Relaxed structures from a DFT study of interstitial Ni at the P core of the 30° Shockley partial in GaP (F-43m)

They can include metastable forms and reference structures, such as a clean host or a free molecule. Learned potentials proposed many of the starting structures, and made any amorphous part.

The defect in the dipole's cell (Ga288NiP288, charge +2), relaxed in r2SCAN:
577
Lattice="20.6184 -18.908 0.9328 19.5518 18.908 -0.8187 0 0 15.4207" pbc="T T T"
P 12.018 9.044 -0.341
Ga 27.618 9.832 -0.274
P 16.531 5.892 -0.173
Ga 25.431 6.682 -0.187
P 18.737 9.032 -0.157
P 25.408 9.034 -0.197
Ga 14.261 9.821 -0.227
P 14.284 12.19 -0.209
P 21.069 2.742 -0.057
Ga 16.598 3.535 -0.106
Ga 23.278 3.535 -0.078
P 23.22 5.89 -0.137
Ga 18.761 6.673 -0.14
Ga 20.963 9.815 -0.15
P 20.966 12.175 -0.121
Ga 16.527 12.967 -0.135
Ga 23.187 12.959 -0.145
P 16.586 15.332 -0.059
P 23.211 15.318 -0.076
Ga 18.831 16.132 -0.029
P 12.469 -0.46 0.145
P 18.973 -0.4 0.072
Ga 14.626 0.383 0.066
Ga 21.184 0.386 0.059
Ga 25.826 -2.757 0.249
Ga 12.495 -2.819 0.284
P 28.165 -6.679 0.395
P 30.422 -3.465 0.406
Ga 10.313 -6.055 0.456
Ga 30.404 -5.862 0.489
P 10.343 -3.743 0.474
P 8.067 -6.738 0.571
Ga 5.865 -2.79 0.686
Ga 32.692 -2.741 0.802
P 5.891 -0.412 0.844
Ga 3.746 0.425 0.929
P 39.622 -0.406 1.043
Ga 37.423 0.403 1.093
P 4.066 2.771 1.143
P 32.899 -0.376 1.166
Ga 6.355 3.514 1.212
P 6.387 5.886 1.31
Ga 33.192 3.635 1.423
P 33.207 5.972 1.468
Ga 8.63 6.661 1.51
P 30.974 2.916 1.626
Ga 28.751 6.739 1.618
P 28.744 9.079 1.634
Ga 10.893 9.845 1.563
P 9.19 -0.621 1.689
P 11.03 2.708 1.667
P 13.168 5.892 1.664
P 26.555 5.911 1.733
Ga 15.404 6.678 1.741
P 15.386 9.041 1.714
Ga 24.295 9.813 1.74
P 17.726 2.745 1.848
Ga 13.248 3.531 1.761
Ga 26.594 3.557 1.793
P 19.882 5.888 1.797
Ga 22.103 6.673 1.79
P 22.076 9.03 1.775
Ga 17.621 9.82 1.767
P 17.634 12.183 1.795
P 24.29 12.168 1.765
Ga 19.866 12.968 1.816
P 24.4 2.748 1.854
Ga 19.947 3.531 1.859
P 19.914 15.33 1.891
Ga 22.142 16.129 1.878
P 15.66 -0.404 2.042
P 22.327 -0.405 1.99
P 28.924 -0.397 1.972
Ga 11.29 0.369 1.993
Ga 17.868 0.391 2.001
Ga 24.529 0.393 1.965
Ga 30.976 0.639 2.014
P 18.01 -16.14 2.103
Ga 20.24 -15.342 2.075
P 20.237 -3.544 2.113
Ga 15.782 -2.761 2.138
Ga 22.458 -2.762 2.12
P 20.297 -12.982 2.156
Ga 15.876 -12.168 2.212
Ga 22.531 -12.198 2.168
P 15.871 -9.818 2.241
P 22.551 -9.835 2.2
Ga 24.787 -9.058 2.246
Ga 18.094 -9.039 2.199
P 18.07 -6.683 2.187
P 24.779 -6.692 2.224
Ga 20.293 -5.902 2.174
P 13.577 -3.566 2.228
P 26.978 -3.539 2.214
Ga 13.615 -5.922 2.265
Ga 27.014 -5.908 2.297
Ga 9.187 -2.903 2.339
Ga 29.214 -2.746 2.271
P 29.276 -9.866 2.396
Ga 11.419 -9.069 2.37
P 11.406 -6.724 2.401
P 31.531 -6.678 2.448
Ga 6.953 -5.964 2.514
Ga 33.783 -5.927 2.643
P 6.968 -3.616 2.564
P 33.836 -3.558 2.716
Ga 7.205 0.381 2.659
Ga 36.103 -2.784 2.81
P 2.714 -0.41 2.857
Ga 0.521 0.405 2.903
P 36.321 -0.418 3.006
Ga 34.151 0.403 3.07
P 7.511 2.702 3.136
P 34.259 2.774 3.306
Ga 32.1 6.735 3.418
Ga 9.788 3.444 3.496
P 9.774 5.834 3.461
P 29.862 6.022 3.542
P 12.015 9.038 3.515
Ga 29.856 3.706 3.554
Ga 12.014 6.657 3.565
Ga 14.257 9.82 3.63
Ga 27.629 9.837 3.58
P 14.371 2.738 3.723
P 27.712 2.772 3.717
P 16.53 5.889 3.685
P 23.227 5.893 3.717
Ga 18.76 6.673 3.717
Ga 25.438 6.69 3.666
P 18.739 9.034 3.698
P 25.415 9.043 3.657
Ga 20.966 9.819 3.705
P 14.277 12.191 3.651
P 20.976 12.181 3.733
Ga 16.521 12.965 3.725
Ga 23.201 12.969 3.709
P 21.076 2.744 3.797
Ga 16.601 3.529 3.761
Ga 23.283 3.537 3.776
P 16.572 15.33 3.806
P 23.25 15.333 3.776
Ga 18.814 16.128 3.831
P 19.012 -0.402 3.921
P 25.614 -0.408 3.928
Ga 14.481 0.387 3.938
Ga 21.216 0.389 3.909
Ga 27.788 0.407 3.88
P 21.332 -16.138 3.997
Ga 16.923 -15.333 4.049
Ga 23.576 -15.342 4.008
Ga 19.118 -2.759 4.033
P 12.238 -0.418 4.035
P 16.966 -12.975 4.123
P 23.64 -12.982 4.098
Ga 19.192 -12.189 4.091
P 19.202 -9.829 4.123
Ga 21.431 -9.048 4.124
P 21.413 -6.688 4.11
Ga 16.957 -5.905 4.117
Ga 23.643 -5.912 4.137
P 23.591 -3.551 4.069
P 16.906 -3.549 4.061
Ga 12.443 -2.772 4.14
Ga 25.816 -2.763 4.108
Ga 25.885 -12.211 4.16
P 25.914 -9.841 4.185
Ga 14.763 -9.046 4.181
P 14.741 -6.695 4.176
P 28.166 -6.675 4.25
P 12.548 -9.838 4.265
Ga 28.155 -9.056 4.296
Ga 10.263 -5.907 4.321
Ga 30.408 -5.866 4.343
P 10.228 -3.522 4.344
P 30.432 -3.47 4.259
P 8.062 -6.721 4.428
Ga 5.929 -2.794 4.537
Ga 32.714 -2.766 4.64
P 6.161 -0.426 4.644
Ga 3.922 0.396 4.749
P 39.569 -0.41 4.918
Ga 30.964 0.637 4.95
P 33.013 -0.411 4.982
Ga 37.379 0.406 4.974
P 4.086 2.759 4.989
Ga 6.347 3.529 5.05
P 6.392 5.896 5.157
Ga 33.203 3.632 5.256
P 33.209 5.969 5.325
Ga 8.64 6.657 5.347
P 30.989 2.901 5.43
Ga 10.892 9.847 5.417
P 10.948 2.67 5.513
P 13.151 5.872 5.521
Ga 28.749 6.743 5.493
P 28.744 9.081 5.496
Ga 13.198 3.504 5.607
Ga 26.591 3.56 5.636
P 26.553 5.913 5.59
Ga 15.393 6.665 5.596
Ga 22.105 6.674 5.643
P 15.381 9.031 5.568
P 22.076 9.029 5.63
Ga 17.618 9.814 5.621
Ga 24.295 9.811 5.595
P 17.636 12.177 5.648
P 24.287 12.164 5.625
P 17.737 2.746 5.704
P 24.398 2.748 5.712
Ga 19.954 3.532 5.714
P 19.886 5.889 5.651
Ga 19.868 12.967 5.667
P 19.919 15.329 5.738
Ga 22.147 16.134 5.719
P 15.679 -0.407 5.836
P 29.028 -0.365 5.788
Ga 17.882 0.391 5.821
Ga 24.516 0.393 5.844
Ga 20.231 -15.337 5.933
P 22.317 -0.406 5.861
P 18 -16.137 5.963
P 20.293 -12.979 6.012
Ga 22.526 -12.19 6.024
P 18.07 -6.684 6.047
Ga 20.293 -5.903 6.032
P 13.58 -3.566 6.046
P 20.236 -3.545 5.974
Ga 15.784 -2.764 5.977
Ga 22.457 -2.763 5.979
Ga 11.178 0.359 6.04
Ga 15.878 -12.169 6.067
P 15.872 -9.819 6.1
P 22.55 -9.829 6.054
Ga 24.787 -9.053 6.1
Ga 18.095 -9.04 6.057
P 24.783 -6.686 6.078
Ga 13.62 -5.922 6.103
P 26.99 -3.527 6.066
Ga 29.227 -2.72 6.114
P 29.278 -9.868 6.246
Ga 11.421 -9.074 6.194
P 11.411 -6.731 6.195
Ga 27.019 -5.898 6.15
P 31.529 -6.676 6.306
Ga 6.949 -5.972 6.379
Ga 9.157 -2.89 6.383
Ga 33.779 -5.921 6.504
P 6.948 -3.626 6.455
P 33.823 -3.547 6.587
P 2.749 -0.403 6.648
Ga 36.088 -2.773 6.672
Ga 0.549 0.405 6.713
Ga 7.076 0.406 6.685
P 36.248 -0.402 6.886
Ga 34.057 0.448 6.975
P 7.458 2.736 7.002
P 9.153 -0.596 7.061
P 34.238 2.799 7.17
Ga 9.753 3.462 7.347
P 9.762 5.846 7.314
Ga 32.094 6.743 7.273
Ga 29.872 3.616 7.396
P 29.877 5.963 7.392
Ga 12.007 6.659 7.418
P 12.014 9.039 7.368
Ga 27.619 9.831 7.436
P 16.534 5.895 7.539
Ga 25.432 6.682 7.523
P 25.409 9.034 7.513
Ga 14.258 9.817 7.483
P 14.282 12.188 7.502
P 14.377 2.74 7.564
P 27.706 2.781 7.567
Ga 16.601 3.539 7.608
Ga 23.281 3.536 7.633
P 23.221 5.891 7.574
Ga 18.763 6.675 7.571
P 18.738 9.033 7.553
Ga 20.964 9.816 7.561
P 20.966 12.175 7.589
Ga 16.525 12.966 7.575
Ga 23.187 12.959 7.565
P 23.208 15.318 7.633
Ga 27.872 0.439 7.693
P 21.073 2.742 7.655
P 16.584 15.331 7.651
Ga 18.829 16.131 7.681
P 21.337 -16.139 7.843
P 12.473 -0.442 7.849
P 18.978 -0.401 7.779
P 25.676 -0.398 7.77
Ga 14.631 0.395 7.766
Ga 21.188 0.386 7.768
Ga 16.916 -15.332 7.909
Ga 23.579 -15.343 7.853
P 23.641 -12.983 7.945
Ga 19.191 -12.188 7.949
P 16.892 -3.545 7.916
P 23.6 -3.545 7.924
Ga 19.107 -2.758 7.888
P 16.964 -12.974 7.981
Ga 25.885 -12.212 8.01
P 19.204 -9.829 7.98
P 25.913 -9.841 8.038
Ga 14.753 -9.042 8.036
Ga 21.433 -9.046 7.98
P 14.728 -6.688 8.031
P 21.418 -6.686 7.965
Ga 16.948 -5.902 7.973
Ga 23.648 -5.907 7.991
Ga 12.495 -2.807 7.99
Ga 25.827 -2.756 7.959
P 12.529 -9.817 8.122
Ga 28.154 -9.055 8.145
P 28.164 -6.674 8.103
P 30.422 -3.463 8.116
Ga 10.316 -6.056 8.164
Ga 30.404 -5.86 8.199
P 10.347 -3.743 8.174
P 8.071 -6.74 8.28
Ga 5.862 -2.791 8.396
Ga 32.692 -2.741 8.512
P 5.902 -0.414 8.534
Ga 3.753 0.423 8.632
P 39.618 -0.406 8.753
Ga 37.42 0.404 8.803
P 32.899 -0.376 8.877
P 4.052 2.772 8.853
Ga 6.322 3.542 8.917
P 6.378 5.905 9.02
Ga 33.193 3.635 9.134
P 33.207 5.971 9.179
Ga 8.628 6.671 9.197
P 9.212 -0.601 9.327
P 10.981 2.704 9.333
P 30.974 2.916 9.337
Ga 28.752 6.739 9.329
P 28.744 9.08 9.345
Ga 10.892 9.846 9.271
Ga 13.212 3.528 9.447
P 13.161 5.89 9.371
P 26.556 5.911 9.444
Ga 15.399 6.675 9.45
P 15.383 9.038 9.424
Ga 24.296 9.815 9.45
Ga 26.595 3.557 9.504
P 19.883 5.889 9.508
Ga 22.104 6.674 9.501
P 22.077 9.031 9.485
Ga 17.619 9.818 9.477
P 17.633 12.181 9.505
P 24.293 12.17 9.475
Ga 19.865 12.967 9.526
P 17.728 2.746 9.558
P 24.401 2.748 9.565
Ga 19.948 3.532 9.57
P 19.912 15.329 9.601
Ga 22.14 16.128 9.587
P 15.669 -0.404 9.738
P 22.327 -0.405 9.701
P 28.923 -0.397 9.683
Ga 11.301 0.383 9.695
Ga 17.875 0.392 9.706
Ga 24.53 0.393 9.677
Ga 30.976 0.639 9.725
P 18.008 -16.139 9.813
Ga 20.236 -15.34 9.784
P 20.238 -3.544 9.824
Ga 15.785 -2.761 9.845
Ga 22.459 -2.763 9.831
P 20.296 -12.981 9.866
Ga 15.876 -12.169 9.923
Ga 22.529 -12.196 9.878
P 22.55 -9.834 9.91
Ga 18.095 -9.039 9.91
P 18.071 -6.683 9.898
P 24.779 -6.689 9.934
Ga 20.294 -5.902 9.885
P 13.58 -3.565 9.929
P 26.978 -3.538 9.925
P 15.872 -9.819 9.951
Ga 24.785 -9.054 9.954
Ga 13.616 -5.922 9.971
Ga 27.014 -5.907 10.007
Ga 9.19 -2.887 10.023
Ga 29.214 -2.745 9.982
P 29.273 -9.859 10.098
Ga 11.419 -9.066 10.081
P 11.406 -6.72 10.112
P 31.531 -6.677 10.158
Ga 6.957 -5.963 10.22
P 6.975 -3.615 10.268
Ga 7.211 0.392 10.34
Ga 33.783 -5.927 10.353
P 33.836 -3.557 10.426
Ga 36.103 -2.784 10.52
P 2.714 -0.411 10.558
Ga 0.52 0.405 10.609
P 36.321 -0.419 10.717
Ga 34.151 0.402 10.782
P 7.491 2.714 10.826
P 34.259 2.774 11.017
P 9.763 5.86 11.149
Ga 32.1 6.737 11.129
Ga 9.761 3.482 11.165
P 12.014 9.038 11.225
Ga 29.857 3.707 11.265
P 29.862 6.023 11.253
Ga 12.01 6.658 11.272
Ga 14.256 9.82 11.34
Ga 27.63 9.84 11.29
P 14.354 2.737 11.415
P 27.713 2.772 11.428
P 16.527 5.888 11.394
P 23.227 5.894 11.427
Ga 18.758 6.672 11.427
Ga 25.439 6.691 11.377
P 18.737 9.032 11.407
P 25.416 9.044 11.368
Ga 20.965 9.817 11.415
P 14.277 12.191 11.361
P 20.974 12.179 11.443
Ga 16.52 12.965 11.435
Ga 23.199 12.966 11.418
P 21.076 2.744 11.508
Ga 16.59 3.529 11.464
Ga 23.283 3.537 11.487
P 16.573 15.33 11.516
P 23.247 15.328 11.485
Ga 18.815 16.128 11.541
P 19.011 -0.402 11.632
P 25.614 -0.408 11.639
Ga 14.505 0.389 11.632
Ga 21.215 0.389 11.62
Ga 27.788 0.407 11.591
P 21.324 -16.138 11.705
Ga 23.564 -15.341 11.718
Ga 19.118 -2.759 11.743
P 12.272 -0.424 11.71
Ga 16.924 -15.333 11.761
P 16.966 -12.975 11.835
P 23.637 -12.981 11.807
Ga 19.192 -12.189 11.803
P 19.202 -9.829 11.835
Ga 21.431 -9.048 11.835
P 21.413 -6.688 11.821
Ga 16.957 -5.905 11.827
Ga 23.644 -5.912 11.848
P 23.591 -3.551 11.781
P 16.906 -3.548 11.771
Ga 12.451 -2.779 11.845
Ga 25.817 -2.763 11.819
Ga 25.879 -12.2 11.87
P 25.911 -9.833 11.895
Ga 14.763 -9.045 11.891
P 14.741 -6.694 11.885
P 12.547 -9.836 11.976
Ga 28.155 -9.056 12.004
P 28.166 -6.675 11.96
Ga 10.26 -5.894 12.028
P 10.227 -3.5 12.041
P 30.433 -3.47 11.97
P 8.062 -6.716 12.138
Ga 30.408 -5.865 12.053
Ga 5.926 -2.807 12.238
P 6.154 -0.444 12.321
Ga 32.714 -2.766 12.351
Ga 3.92 0.394 12.447
P 39.572 -0.41 12.627
P 33.014 -0.411 12.693
Ga 37.382 0.406 12.685
Ga 30.965 0.637 12.661
P 4.076 2.757 12.692
Ga 6.333 3.528 12.743
P 6.384 5.896 12.862
Ga 33.203 3.632 12.967
P 33.21 5.97 13.035
Ga 8.63 6.658 13.042
P 30.99 2.901 13.141
Ga 10.893 9.847 13.126
P 10.91 2.719 13.169
P 13.145 5.86 13.229
Ga 28.749 6.745 13.204
P 28.743 9.083 13.207
Ga 13.2 3.484 13.317
Ga 26.591 3.561 13.346
P 26.553 5.914 13.3
Ga 15.388 6.66 13.305
P 15.38 9.028 13.278
P 22.075 9.029 13.34
Ga 17.617 9.812 13.331
Ga 24.294 9.811 13.305
P 24.286 12.164 13.336
P 17.73 2.745 13.408
P 24.398 2.748 13.423
Ga 19.949 3.532 13.422
P 19.884 5.888 13.361
Ga 22.104 6.673 13.353
P 17.635 12.176 13.358
Ga 19.868 12.966 13.377
P 19.92 15.329 13.448
Ga 22.15 16.133 13.43
P 15.676 -0.406 13.548
P 29.028 -0.366 13.498
Ga 17.879 0.39 13.533
Ga 20.232 -15.338 13.646
P 22.315 -0.406 13.573
Ga 24.514 0.393 13.555
P 18.001 -16.138 13.675
P 20.294 -12.979 13.723
Ga 22.526 -12.19 13.736
Ga 20.292 -5.903 13.743
P 20.235 -3.544 13.685
Ga 15.783 -2.763 13.686
Ga 22.456 -2.763 13.69
Ga 11.267 0.322 13.702
Ga 15.878 -12.168 13.778
P 15.872 -9.818 13.811
P 22.55 -9.83 13.766
Ga 24.788 -9.053 13.814
Ga 18.095 -9.039 13.768
P 18.069 -6.683 13.758
P 24.784 -6.686 13.791
Ga 13.619 -5.924 13.813
P 13.579 -3.568 13.757
P 26.99 -3.528 13.778
Ga 29.228 -2.721 13.824
Ga 11.418 -9.068 13.903
P 11.407 -6.723 13.904
Ga 27.02 -5.9 13.862
P 29.277 -9.868 13.957
P 31.529 -6.676 14.017
Ga 6.947 -5.969 14.09
Ga 9.165 -2.89 14.096
Ga 33.779 -5.921 14.214
P 6.951 -3.623 14.161
Ni 9.259 1.429 14.177
P 33.824 -3.547 14.297
Ga 36.089 -2.772 14.383
P 2.756 -0.403 14.356
Ga 0.554 0.404 14.423
Ga 7.012 0.358 14.378
P 36.25 -0.402 14.596
Ga 34.059 0.448 14.685
P 7.449 2.731 14.673
P 9.115 -0.634 14.871
P 34.239 2.799 14.881
P 9.765 5.882 15.028
Ga 32.094 6.744 14.982
Ga 9.86 3.545 15.128
Ga 29.872 3.616 15.106
P 29.877 5.963 15.102
Ga 12.022 6.667 15.129
P 14.374 2.729 15.279
P 27.705 2.781 15.278
Ga 27.872 0.439 15.403
P 25.676 -0.398 15.48
P 21.341 -16.14 15.555
Ga 16.917 -15.332 15.62
Ga 23.584 -15.346 15.565
P 16.888 -3.543 15.628
P 23.599 -3.545 15.634
Ga 19.105 -2.757 15.599
P 16.965 -12.974 15.691
P 23.643 -12.985 15.656
Ga 19.192 -12.189 15.66
Ga 25.889 -12.218 15.724
P 19.204 -9.829 15.69
Ga 14.752 -9.041 15.747
Ga 21.433 -9.047 15.691
P 14.726 -6.687 15.743
P 21.418 -6.686 15.676
Ga 16.946 -5.901 15.684
Ga 23.648 -5.907 15.703
P 12.528 -9.815 15.83
P 25.915 -9.846 15.751
Ga 28.155 -9.061 15.86
